Relaxed structures: Pm-3m KZnF3(110) on I-42d CuInS2(110)

2 cells of KZnF3(110) on 1 of CuInS2(110), with [1-11] along [1-11]; the film is strained by −2.7% and −3.6% in the plane and +3.1% along its normal. The learned potential PET-MAD placed the film on the substrate, for up to three pairs of terminations. DFT then relaxed up to 6 Å on each side of the interface, with the rest of the substrate held and the rest of the film rigid, and the same atoms of each slab alone.

The interface (12 Cu, 42 F, 12 In, 14 K, 24 S and 14 Zn atoms), relaxed in r2SCAN+rVV10:
118
Lattice="6.7768 0 0 -2.3177 6.3681 0 0 0 56" pbc="T T F"
S 1.046 3.769 6.632
S 5.702 0.843 6.756
Cu -0.854 2.984 7.432
In 1.35 5.997 7.364
Cu 2.058 3.312 8.614
S 4.342 3.916 8.701
In 0.067 0.03 8.781
S 2.329 0.976 8.921
S 1.138 4.064 10.607
In 5.593 3.179 10.716
Cu 1.089 6.367 10.716
S 5.591 0.704 10.841
S 2.187 0.704 12.553
Cu 0 0 12.665
In 2.23 3.184 12.665
S 4.546 4.072 12.778
S 5.705 0.888 14.496
In 3.388 0 14.609
Cu -1.159 3.184 14.609
S 1.028 3.888 14.722
S 4.416 3.888 16.44
In 0 0 16.553
Cu 2.23 3.184 16.553
S 2.316 0.888 16.665
S 1.157 4.072 18.383
Cu 3.388 0 18.496
In -1.159 3.184 18.496
S 5.575 0.704 18.609
S 2.187 0.704 20.327
Cu 0 0 20.44
In 2.23 3.184 20.44
S 4.546 4.072 20.552
S 5.705 0.888 22.27
In 3.388 0 22.383
Cu -1.159 3.184 22.383
S 1.028 3.888 22.496
S 4.42 3.869 24.218
Cu 2.244 3.173 24.301
In 4.463 6.349 24.322
S 2.314 0.895 24.453
S 1.114 4.138 26.057
In -1.127 3.136 26.261
Cu 3.317 0.04 26.351
S 5.57 0.672 26.397
Cu -1.85 6.221 27.651
In 2.15 3.264 28.086
S 2.363 0.798 28.317
S 4.553 4.069 28.271
F 0.343 2.741 29.278
F 2.062 5.102 29.313
K 4.799 1.434 30.435
Zn 1.34 1.445 30.488
Zn 3.534 4.666 30.588
F 2.662 2.913 30.655
F -2.195 6.291 30.664
K 0.068 4.725 30.779
F 2.447 0.645 32.011
F 0.238 2.274 32.035
F 4.718 3.874 32.011
F 2.412 5.4 32.085
F 4.712 1.47 33.466
Zn -0.94 3.048 33.489
K 2.445 3.043 33.496
F 0.146 4.66 33.543
K -2.118 6.254 33.52
Zn 1.274 6.25 33.501
F 2.459 0.671 34.961
F 0.185 2.263 34.961
F 4.688 3.855 34.961
F 2.414 5.447 34.961
Zn 1.322 1.467 36.431
K 4.71 1.467 36.431
F 2.436 3.059 36.431
K 0.163 4.651 36.431
Zn 3.551 4.651 36.431
F -2.111 6.243 36.431
F 2.459 0.671 37.901
F 0.185 2.263 37.901
F 4.688 3.855 37.901
F 2.414 5.447 37.901
F 4.71 1.467 39.371
Zn -0.952 3.059 39.371
K 2.436 3.059 39.371
F 0.163 4.651 39.371
K -2.111 6.243 39.371
Zn 1.278 6.243 39.371
F 2.459 0.671 40.841
F 0.185 2.263 40.841
F 4.688 3.855 40.841
F 2.414 5.447 40.841
Zn 1.322 1.467 42.311
K 4.71 1.467 42.311
F 2.436 3.059 42.311
K 0.163 4.651 42.311
Zn 3.551 4.651 42.311
F -2.111 6.243 42.311
F 2.459 0.671 43.781
F 0.185 2.263 43.781
F 4.688 3.855 43.781
F 2.414 5.447 43.781
F 4.701 1.472 45.25
K 2.464 3.04 45.227
F 0.154 4.657 45.25
K -2.083 6.224 45.227
Zn -0.953 3.059 45.253
Zn 1.276 6.243 45.253
F 0.285 2.192 46.576
F 2.515 5.376 46.576
F 2.529 0.622 46.823
F 4.758 3.806 46.823
K 4.837 1.38 48.215
Zn 1.292 1.488 48.153
K 0.289 4.564 48.215
Zn 3.522 4.673 48.153
F 2.711 2.87 48.296
F -1.836 6.054 48.296
F 0.122 2.307 49.367
F 2.352 5.491 49.367

The strained slab of Pm-3m KZnF3(110) alone (42 F, 14 K and 14 Zn atoms), relaxed in r2SCAN+rVV10:
70
Lattice="6.7768 0 0 -2.3177 6.3681 0 0 0 33.6" pbc="T T F"
F 0.1 2.317 6.819
F 2.33 5.501 6.818
K 4.807 1.393 7.93
F 2.68 2.883 7.875
K 0.259 4.578 7.931
F -1.87 6.069 7.881
Zn 1.272 1.498 8.026
Zn 3.5 4.68 8.026
F 2.52 0.624 9.333
F 4.748 3.806 9.333
F 0.274 2.198 9.608
F 2.501 5.378 9.608
F 4.676 1.486 10.924
Zn -0.972 3.068 10.913
F 0.127 4.671 10.924
Zn 1.258 6.252 10.913
K 2.443 3.049 10.958
K -2.105 6.233 10.955
F 2.439 0.679 12.39
F 0.165 2.271 12.39
F 4.668 3.863 12.39
F 2.395 5.455 12.39
Zn 1.302 1.475 13.86
K 4.69 1.475 13.86
F 2.417 3.067 13.86
K 0.143 4.659 13.86
Zn 3.531 4.659 13.86
F -2.131 6.251 13.86
F 2.439 0.679 15.33
F 0.165 2.271 15.33
F 4.668 3.863 15.33
F 2.395 5.455 15.33
F 4.69 1.475 16.8
Zn -0.972 3.067 16.8
K 2.417 3.067 16.8
F 0.143 4.659 16.8
K -2.131 6.251 16.8
Zn 1.258 6.251 16.8
F 2.439 0.679 18.27
F 0.165 2.271 18.27
F 4.668 3.863 18.27
F 2.395 5.455 18.27
Zn 1.302 1.475 19.74
K 4.69 1.475 19.74
F 2.417 3.067 19.74
K 0.143 4.659 19.74
Zn 3.531 4.659 19.74
F -2.131 6.251 19.74
F 2.439 0.679 21.21
F 0.165 2.271 21.21
F 4.668 3.863 21.21
F 2.395 5.455 21.21
F 4.681 1.481 22.68
K 2.444 3.048 22.656
Zn -0.973 3.068 22.683
F 0.134 4.665 22.68
K -2.103 6.232 22.656
Zn 1.257 6.252 22.683
F 0.266 2.2 24.006
F 2.495 5.384 24.006
F 2.509 0.631 24.253
F 4.738 3.815 24.253
K 4.817 1.388 25.645
Zn 1.272 1.497 25.582
K 0.27 4.572 25.645
Zn 3.502 4.681 25.582
F 2.691 2.879 25.725
F -1.856 6.063 25.725
F 0.102 2.315 26.797
F 2.332 5.499 26.797
